Relaxed structures: Fm-3m Pt(111) on P42/mnm TaO2(101)

4 cells of Pt(111) on 1 of TaO2(101), with [1-21] along [010]; the film is strained by +2.7% and +2.6% in the plane and −3.2% along its normal. The learned potential PET-MAD placed the film on the substrate, for up to three pairs of terminations. DFT then relaxed up to 6 Å on each side of the interface, with the rest of the substrate held and the rest of the film rigid, and the same atoms of each slab alone.

The interface (O20Pt24Ta10), relaxed in r2SCAN+rVV10:
54
Lattice="4.948 0 0 0 5.7118 0 0 0 38.4" pbc="T T F"
O 1.124 1.908 7.111
O 1.358 4.767 7.105
Ta 0.173 0.265 7.876
Ta 2.302 3.123 7.881
O 3.563 1.541 8.31
O 3.863 4.396 8.298
O 1.098 0.512 9.637
O 1.374 3.368 9.643
Ta 2.567 1.776 10.138
Ta 4.853 4.629 10.134
O 3.448 0.023 10.976
O 3.973 2.878 10.977
O 1.528 1.676 12
O 0.947 4.53 11.999
Ta 0 2.851 12.754
Ta 2.474 5.707 12.754
O 3.424 3.992 13.189
O 4.008 1.278 13.371
O 1.405 0.221 14.459
O 0.905 2.95 14.483
Ta 2.501 4.232 15.075
O 4.006 5.321 15.432
Ta 4.924 1.276 15.566
O 3.465 2.559 15.703
O 1.414 1.312 16.9
O 1.832 4.157 16.997
O 4.084 0.934 17.495
O 4.286 3.788 17.78
Ta 2.843 2.477 17.9
Ta 0.499 5.251 18.053
Pt 1.753 0.94 20.036
Pt 1.747 3.775 20.085
Pt 4.137 2.338 20.256
Pt 4.28 5.237 20.347
Pt 0.929 2.371 22.438
Pt 3.372 0.955 22.494
Pt 3.388 3.789 22.489
Pt 0.973 5.23 22.481
Pt 0.098 0.956 24.685
Pt 2.555 2.382 24.692
Pt 0.097 3.805 24.685
Pt 2.576 5.235 24.667
Pt 1.734 0.956 26.847
Pt 4.208 2.384 26.847
Pt 1.734 3.812 26.847
Pt 4.208 5.24 26.847
Pt 3.384 0.958 29.022
Pt 0.91 2.386 29.022
Pt 3.384 3.814 29.022
Pt 0.91 5.242 29.022
Pt 0.085 0.961 31.235
Pt 2.559 2.389 31.235
Pt 0.085 3.817 31.235
Pt 2.559 5.245 31.235

The strained slab of Fm-3m Pt(111) alone (Pt24), relaxed in r2SCAN+rVV10:
24
Lattice="4.948 0 0 0 5.7118 0 0 0 24" pbc="T T F"
Pt 1.726 1.016 6.55
Pt 4.199 2.444 6.55
Pt 1.726 3.872 6.55
Pt 4.199 5.3 6.55
Pt 3.369 1.014 8.765
Pt 0.895 2.442 8.765
Pt 3.369 3.87 8.765
Pt 0.895 5.298 8.765
Pt 0.062 1.012 10.929
Pt 2.537 2.44 10.929
Pt 0.062 3.868 10.929
Pt 2.537 5.296 10.929
Pt 1.713 1.012 13.089
Pt 4.187 2.44 13.089
Pt 1.713 3.868 13.089
Pt 4.187 5.296 13.089
Pt 3.363 1.014 15.264
Pt 0.889 2.442 15.264
Pt 3.363 3.87 15.264
Pt 0.889 5.298 15.264
Pt 0.064 1.017 17.477
Pt 2.538 2.445 17.477
Pt 0.064 3.873 17.477
Pt 2.538 5.301 17.477
